Relaxed structures from a DFT study of these cases:
- CF3COOH adsorbed on bare Ru(0001)
- the reaction CF3COOH → O2CCF3* + H* on bare Ru(0001)

They can include metastable forms and reference structures, such as a clean host or a free molecule. Learned potentials proposed many of the starting structures, and made any amorphous part.

A slab (C2F3HO2Ru64), relaxed in r2SCAN+rVV10 with the first 32 atoms held:
72
Lattice="10.788 0 0 -5.394 9.3427 0 0 0 25" pbc="T T F"
Ru 0 1.557 6
Ru 2.697 1.557 6
Ru 5.394 1.557 6
Ru 8.091 1.557 6
Ru -1.348 3.893 6
Ru 1.348 3.893 6
Ru 4.045 3.893 6
Ru 6.743 3.893 6
Ru -2.697 6.228 6
Ru 0 6.228 6
Ru 2.697 6.228 6
Ru 5.394 6.228 6
Ru -4.045 8.564 6
Ru -1.348 8.564 6
Ru 1.348 8.564 6
Ru 4.045 8.564 6
Ru 1.348 0.779 8.126
Ru 4.045 0.779 8.126
Ru 6.743 0.779 8.126
Ru 9.44 0.779 8.126
Ru 0 3.114 8.126
Ru 2.697 3.114 8.126
Ru 5.394 3.114 8.126
Ru 8.091 3.114 8.126
Ru -1.348 5.45 8.126
Ru 1.348 5.45 8.126
Ru 4.045 5.45 8.126
Ru 6.743 5.45 8.126
Ru -2.697 7.786 8.126
Ru 0 7.786 8.126
Ru 2.697 7.786 8.126
Ru 5.394 7.786 8.126
Ru 0.004 1.55 10.233
Ru -1.353 3.898 10.236
Ru 1.356 3.891 10.233
Ru -2.702 6.236 10.249
Ru -0.006 6.232 10.25
Ru 2.695 1.559 10.255
Ru 5.394 1.561 10.251
Ru 8.088 1.556 10.257
Ru 4.046 3.892 10.262
Ru 6.739 3.89 10.266
Ru 2.698 6.231 10.275
Ru 5.394 6.226 10.26
Ru -4.044 8.566 10.257
Ru -1.353 8.566 10.251
Ru 1.347 8.567 10.259
Ru 4.039 8.557 10.26
Ru 9.441 0.744 12.29
Ru 1.353 0.772 12.301
Ru 4.046 0.785 12.308
Ru 6.73 0.77 12.301
Ru -0.012 3.105 12.304
Ru 2.71 3.106 12.302
Ru 5.37 3.115 12.309
Ru 8.096 3.102 12.331
Ru 4.07 5.449 12.308
Ru -1.304 5.471 12.319
Ru 1.34 5.471 12.309
Ru 6.714 5.468 12.296
Ru -2.709 7.802 12.3
Ru 0.006 7.823 12.296
Ru 2.698 7.796 12.307
Ru 5.398 7.783 12.304
C -0.626 3.665 14.245
O -0.641 5.016 14.223
O 8.786 3.149 14.435
H 8.319 3.784 15.005
C 0.179 3.143 15.438
F 1.449 3.577 15.386
F 0.201 1.803 15.483
F -0.348 3.575 16.601

A slab (C2F3HO2Ru64), relaxed in r2SCAN+rVV10 with the first 32 atoms held:
72
Lattice="10.788 0 0 -5.394 9.3427 0 0 0 25" pbc="T T F"
Ru 0 1.557 6
Ru 2.697 1.557 6
Ru 5.394 1.557 6
Ru 8.091 1.557 6
Ru -1.348 3.893 6
Ru 1.348 3.893 6
Ru 4.045 3.893 6
Ru 6.743 3.893 6
Ru -2.697 6.228 6
Ru 0 6.228 6
Ru 2.697 6.228 6
Ru 5.394 6.228 6
Ru -4.045 8.564 6
Ru -1.348 8.564 6
Ru 1.348 8.564 6
Ru 4.045 8.564 6
Ru 1.348 0.779 8.126
Ru 4.045 0.779 8.126
Ru 6.743 0.779 8.126
Ru 9.44 0.779 8.126
Ru 0 3.114 8.126
Ru 2.697 3.114 8.126
Ru 5.394 3.114 8.126
Ru 8.091 3.114 8.126
Ru -1.348 5.45 8.126
Ru 1.348 5.45 8.126
Ru 4.045 5.45 8.126
Ru 6.743 5.45 8.126
Ru -2.697 7.786 8.126
Ru 0 7.786 8.126
Ru 2.697 7.786 8.126
Ru 5.394 7.786 8.126
Ru 6.747 3.889 10.235
Ru -2.692 6.226 10.234
Ru 5.391 6.233 10.238
Ru 5.388 1.55 10.259
Ru -0.005 1.559 10.252
Ru 2.695 1.56 10.259
Ru 8.092 1.558 10.258
Ru -1.351 3.895 10.256
Ru 1.348 3.897 10.251
Ru 4.042 3.89 10.254
Ru 0 6.228 10.261
Ru 2.692 6.226 10.265
Ru -4.051 8.566 10.251
Ru -1.345 8.568 10.271
Ru 1.349 8.562 10.26
Ru 4.042 8.572 10.25
Ru 1.354 0.811 12.296
Ru 4.045 0.788 12.306
Ru 6.746 0.775 12.303
Ru 9.426 0.798 12.3
Ru 0.001 3.12 12.309
Ru 2.683 3.104 12.3
Ru 5.396 3.081 12.289
Ru 8.094 3.111 12.302
Ru -1.34 5.444 12.302
Ru 4.046 5.431 12.325
Ru 6.727 5.446 12.317
Ru 1.322 5.451 12.308
Ru -2.691 7.807 12.301
Ru 0.021 7.784 12.308
Ru 2.668 7.804 12.296
Ru 5.436 7.804 12.323
C 6.065 6.008 14.253
O 5.983 7.352 14.25
O 4.705 5.431 14.424
H 4.212 6.039 15.001
F -2.663 5.998 15.422
F 6.955 4.171 15.485
C 6.876 5.509 15.452
F 6.313 5.905 16.611

A slab (C2F3HO2Ru64), relaxed in r2SCAN+rVV10 with the first 32 atoms held:
72
Lattice="10.788 0 0 -5.394 9.3427 0 0 0 25" pbc="T T F"
Ru 0 1.557 6
Ru 2.697 1.557 6
Ru 5.394 1.557 6
Ru 8.091 1.557 6
Ru -1.348 3.893 6
Ru 1.348 3.893 6
Ru 4.045 3.893 6
Ru 6.743 3.893 6
Ru -2.697 6.228 6
Ru 0 6.228 6
Ru 2.697 6.228 6
Ru 5.394 6.228 6
Ru -4.045 8.564 6
Ru -1.348 8.564 6
Ru 1.348 8.564 6
Ru 4.045 8.564 6
Ru 1.348 0.779 8.126
Ru 4.045 0.779 8.126
Ru 6.743 0.779 8.126
Ru 9.44 0.779 8.126
Ru 0 3.114 8.126
Ru 2.697 3.114 8.126
Ru 5.394 3.114 8.126
Ru 8.091 3.114 8.126
Ru -1.348 5.45 8.126
Ru 1.348 5.45 8.126
Ru 4.045 5.45 8.126
Ru 6.743 5.45 8.126
Ru -2.697 7.786 8.126
Ru 0 7.786 8.126
Ru 2.697 7.786 8.126
Ru 5.394 7.786 8.126
Ru -1.349 3.892 10.242
Ru 4.043 3.895 10.248
Ru -4.049 8.566 10.249
Ru 1.349 8.565 10.242
Ru -0.002 1.559 10.258
Ru 2.694 1.561 10.259
Ru 5.394 1.56 10.253
Ru 8.088 1.559 10.254
Ru 1.345 3.895 10.256
Ru 6.74 3.892 10.253
Ru -2.698 6.23 10.254
Ru -0.004 6.231 10.265
Ru 2.693 6.23 10.256
Ru 5.389 6.229 10.258
Ru -1.35 8.565 10.254
Ru 4.043 8.566 10.258
Ru 1.345 0.785 12.303
Ru 4.047 0.778 12.303
Ru 6.737 0.771 12.305
Ru 9.432 0.783 12.305
Ru -0.014 3.095 12.298
Ru 2.701 3.089 12.295
Ru 5.389 3.118 12.303
Ru 8.094 3.122 12.305
Ru 6.743 5.449 12.303
Ru -1.383 5.451 12.298
Ru 4.069 5.46 12.295
Ru -2.695 7.785 12.305
Ru -0.018 7.815 12.298
Ru 2.707 7.808 12.297
Ru 5.388 7.785 12.303
Ru 1.342 5.454 12.36
H -0.491 6.51 14.378
O 1.584 5.316 14.503
C 0.884 5.719 15.424
O -0.237 6.364 15.352
F 2.467 4.797 16.912
C 1.324 5.468 16.879
F 0.388 4.763 17.522
F 1.487 6.635 17.511

A slab (C2F3HO2Ru64), relaxed in r2SCAN+rVV10 with the first 32 atoms held:
72
Lattice="10.788 0 0 -5.394 9.3427 0 0 0 25" pbc="T T F"
Ru 0 1.557 6
Ru 2.697 1.557 6
Ru 5.394 1.557 6
Ru 8.091 1.557 6
Ru -1.348 3.893 6
Ru 1.348 3.893 6
Ru 4.045 3.893 6
Ru 6.743 3.893 6
Ru -2.697 6.228 6
Ru 0 6.228 6
Ru 2.697 6.228 6
Ru 5.394 6.228 6
Ru -4.045 8.564 6
Ru -1.348 8.564 6
Ru 1.348 8.564 6
Ru 4.045 8.564 6
Ru 1.348 0.779 8.126
Ru 4.045 0.779 8.126
Ru 6.743 0.779 8.126
Ru 9.44 0.779 8.126
Ru 0 3.114 8.126
Ru 2.697 3.114 8.126
Ru 5.394 3.114 8.126
Ru 8.091 3.114 8.126
Ru -1.348 5.45 8.126
Ru 1.348 5.45 8.126
Ru 4.045 5.45 8.126
Ru 6.743 5.45 8.126
Ru -2.697 7.786 8.126
Ru 0 7.786 8.126
Ru 2.697 7.786 8.126
Ru 5.394 7.786 8.126
Ru -0.003 1.561 10.242
Ru 5.393 1.561 10.243
Ru -2.699 6.228 10.249
Ru 2.695 6.228 10.248
Ru 2.695 1.557 10.263
Ru 8.089 1.557 10.254
Ru -1.349 3.894 10.257
Ru 1.346 3.893 10.256
Ru 4.044 3.892 10.255
Ru 6.739 3.894 10.257
Ru 0 6.228 10.259
Ru 5.39 6.229 10.258
Ru -4.048 8.565 10.254
Ru -1.351 8.566 10.254
Ru 1.348 8.567 10.253
Ru 4.042 8.566 10.253
Ru 1.328 0.754 12.297
Ru 4.059 0.754 12.298
Ru 6.73 0.783 12.305
Ru 9.446 0.784 12.305
Ru -0.028 3.116 12.298
Ru 5.416 3.116 12.298
Ru 8.088 3.111 12.304
Ru -1.349 5.45 12.303
Ru 1.326 5.471 12.296
Ru 4.062 5.471 12.295
Ru 6.736 5.45 12.303
Ru -2.701 7.794 12.305
Ru -0.003 7.793 12.304
Ru 2.693 7.784 12.303
Ru 5.391 7.793 12.303
Ru 2.694 3.113 12.36
H 2.681 1.002 14.372
O 2.704 3.393 14.501
O 2.681 1.291 15.347
C 2.688 2.583 15.421
C 2.628 3.103 16.87
F 3.005 4.374 16.924
F 1.366 3.008 17.309
F 3.412 2.382 17.671

A slab (C2F3HO2Ru64), relaxed in r2SCAN+rVV10 with the first 32 atoms held:
72
Lattice="10.788 0 0 -5.394 9.3427 0 0 0 25" pbc="T T F"
Ru 0 1.557 6
Ru 2.697 1.557 6
Ru 5.394 1.557 6
Ru 8.091 1.557 6
Ru -1.348 3.893 6
Ru 1.348 3.893 6
Ru 4.045 3.893 6
Ru 6.743 3.893 6
Ru -2.697 6.228 6
Ru 0 6.228 6
Ru 2.697 6.228 6
Ru 5.394 6.228 6
Ru -4.045 8.564 6
Ru -1.348 8.564 6
Ru 1.348 8.564 6
Ru 4.045 8.564 6
Ru 1.348 0.779 8.126
Ru 4.045 0.779 8.126
Ru 6.743 0.779 8.126
Ru 9.44 0.779 8.126
Ru 0 3.114 8.126
Ru 2.697 3.114 8.126
Ru 5.394 3.114 8.126
Ru 8.091 3.114 8.126
Ru -1.348 5.45 8.126
Ru 1.348 5.45 8.126
Ru 4.045 5.45 8.126
Ru 6.743 5.45 8.126
Ru -2.697 7.786 8.126
Ru 0 7.786 8.126
Ru 2.697 7.786 8.126
Ru 5.394 7.786 8.126
Ru -1.349 3.892 10.242
Ru 4.043 3.895 10.248
Ru -4.049 8.566 10.249
Ru 1.349 8.565 10.242
Ru -0.002 1.559 10.258
Ru 2.694 1.561 10.259
Ru 5.394 1.56 10.253
Ru 8.088 1.559 10.254
Ru 1.345 3.895 10.256
Ru 6.74 3.892 10.253
Ru -2.698 6.23 10.254
Ru -0.004 6.231 10.264
Ru 2.693 6.23 10.256
Ru 5.389 6.229 10.258
Ru -1.35 8.565 10.254
Ru 4.043 8.566 10.258
Ru 1.345 0.785 12.303
Ru 4.047 0.778 12.303
Ru 6.737 0.771 12.305
Ru 9.432 0.783 12.305
Ru -0.015 3.095 12.298
Ru 2.701 3.09 12.295
Ru 5.389 3.118 12.303
Ru 8.095 3.123 12.305
Ru 6.743 5.449 12.303
Ru -1.384 5.451 12.298
Ru 4.069 5.459 12.295
Ru -2.695 7.784 12.305
Ru -0.018 7.815 12.298
Ru 2.707 7.808 12.298
Ru 5.388 7.786 12.303
Ru 1.342 5.454 12.36
H -0.493 6.505 14.369
O 1.576 5.313 14.502
O -0.25 6.353 15.347
C 0.868 5.707 15.422
C 1.332 5.392 16.858
F 1.312 4.067 17.037
F 2.583 5.824 17.023
F 0.554 5.961 17.77

A slab (C2F3HO2Ru64), relaxed in r2SCAN+rVV10 with the first 32 atoms held:
72
Lattice="10.788 0 0 -5.394 9.3427 0 0 0 25" pbc="T T F"
Ru 0 1.557 6
Ru 2.697 1.557 6
Ru 5.394 1.557 6
Ru 8.091 1.557 6
Ru -1.348 3.893 6
Ru 1.348 3.893 6
Ru 4.045 3.893 6
Ru 6.743 3.893 6
Ru -2.697 6.228 6
Ru 0 6.228 6
Ru 2.697 6.228 6
Ru 5.394 6.228 6
Ru -4.045 8.564 6
Ru -1.348 8.564 6
Ru 1.348 8.564 6
Ru 4.045 8.564 6
Ru 1.348 0.779 8.126
Ru 4.045 0.779 8.126
Ru 6.743 0.779 8.126
Ru 9.44 0.779 8.126
Ru 0 3.114 8.126
Ru 2.697 3.114 8.126
Ru 5.394 3.114 8.126
Ru 8.091 3.114 8.126
Ru -1.348 5.45 8.126
Ru 1.348 5.45 8.126
Ru 4.045 5.45 8.126
Ru 6.743 5.45 8.126
Ru -2.697 7.786 8.126
Ru 0 7.786 8.126
Ru 2.697 7.786 8.126
Ru 5.394 7.786 8.126
Ru -0.018 1.569 10.223
Ru 2.7 1.57 10.235
Ru -2.7 6.217 10.248
Ru -4.046 8.562 10.231
Ru -1.347 8.564 10.248
Ru 5.388 1.557 10.279
Ru 8.076 1.558 10.258
Ru -1.348 3.9 10.255
Ru 1.347 3.893 10.254
Ru 4.044 3.898 10.264
Ru 6.735 3.897 10.263
Ru -0.003 6.228 10.253
Ru 2.699 6.23 10.252
Ru 5.387 6.236 10.271
Ru 1.35 8.568 10.259
Ru 4.047 8.564 10.262
Ru 4.028 0.736 12.342
Ru 1.328 0.8 12.284
Ru 6.752 0.779 12.309
Ru 9.399 0.801 12.289
Ru -0.012 3.125 12.297
Ru 2.697 3.142 12.305
Ru 5.399 3.135 12.308
Ru 8.094 3.121 12.304
Ru -1.345 5.438 12.298
Ru 1.352 5.45 12.307
Ru 4.031 5.442 12.311
Ru 6.739 5.421 12.299
Ru -2.65 7.811 12.299
Ru 0.047 7.771 12.295
Ru 2.691 7.788 12.305
Ru 5.407 7.806 12.347
O -2.537 8.852 14.117
C 1.626 0.077 14.226
O -4.752 8.342 14.481
H 5.249 8.737 14.89
F 2.375 2.082 15.258
C 1.571 1.023 15.428
F 0.31 1.479 15.61
F 1.937 0.415 16.564

A slab (C2F3HO2Ru64), relaxed in r2SCAN+rVV10 with the first 32 atoms held:
72
Lattice="10.788 0 0 -5.394 9.3427 0 0 0 25" pbc="T T F"
Ru 0 1.557 6
Ru 2.697 1.557 6
Ru 5.394 1.557 6
Ru 8.091 1.557 6
Ru -1.348 3.893 6
Ru 1.348 3.893 6
Ru 4.045 3.893 6
Ru 6.743 3.893 6
Ru -2.697 6.228 6
Ru 0 6.228 6
Ru 2.697 6.228 6
Ru 5.394 6.228 6
Ru -4.045 8.564 6
Ru -1.348 8.564 6
Ru 1.348 8.564 6
Ru 4.045 8.564 6
Ru 1.348 0.779 8.126
Ru 4.045 0.779 8.126
Ru 6.743 0.779 8.126
Ru 9.44 0.779 8.126
Ru 0 3.114 8.126
Ru 2.697 3.114 8.126
Ru 5.394 3.114 8.126
Ru 8.091 3.114 8.126
Ru -1.348 5.45 8.126
Ru 1.348 5.45 8.126
Ru 4.045 5.45 8.126
Ru 6.743 5.45 8.126
Ru -2.697 7.786 8.126
Ru 0 7.786 8.126
Ru 2.697 7.786 8.126
Ru 5.394 7.786 8.126
Ru 4.042 3.894 10.248
Ru 6.742 3.894 10.248
Ru -0.003 1.554 10.262
Ru 2.691 1.564 10.25
Ru 5.393 1.561 10.258
Ru 8.092 1.564 10.25
Ru -1.354 3.896 10.256
Ru 1.351 3.896 10.256
Ru -2.705 6.229 10.253
Ru -0.002 6.221 10.256
Ru 2.699 6.228 10.252
Ru 5.392 6.227 10.259
Ru -4.045 8.567 10.253
Ru -1.35 8.565 10.255
Ru 1.346 8.566 10.255
Ru 4.04 8.568 10.253
Ru 1.349 0.78 12.302
Ru 4.027 0.791 12.322
Ru 6.754 0.792 12.323
Ru 9.431 0.779 12.302
Ru -0.002 3.066 12.286
Ru 2.703 3.099 12.299
Ru 5.392 3.129 12.305
Ru 8.079 3.099 12.298
Ru -1.355 5.456 12.33
Ru 1.348 5.456 12.331
Ru 4.065 5.453 12.296
Ru 6.715 5.452 12.296
Ru -2.725 7.799 12.294
Ru -0.004 7.817 12.296
Ru 2.719 7.797 12.293
Ru 5.39 7.787 12.297
H 5.394 0.005 13.398
O -1.134 5.478 14.429
O 1.125 5.479 14.427
C -0.005 5.487 14.974
C 0.021 5.559 16.515
F 0.376 6.799 16.886
F 0.916 4.701 17.012
F -1.169 5.286 17.042
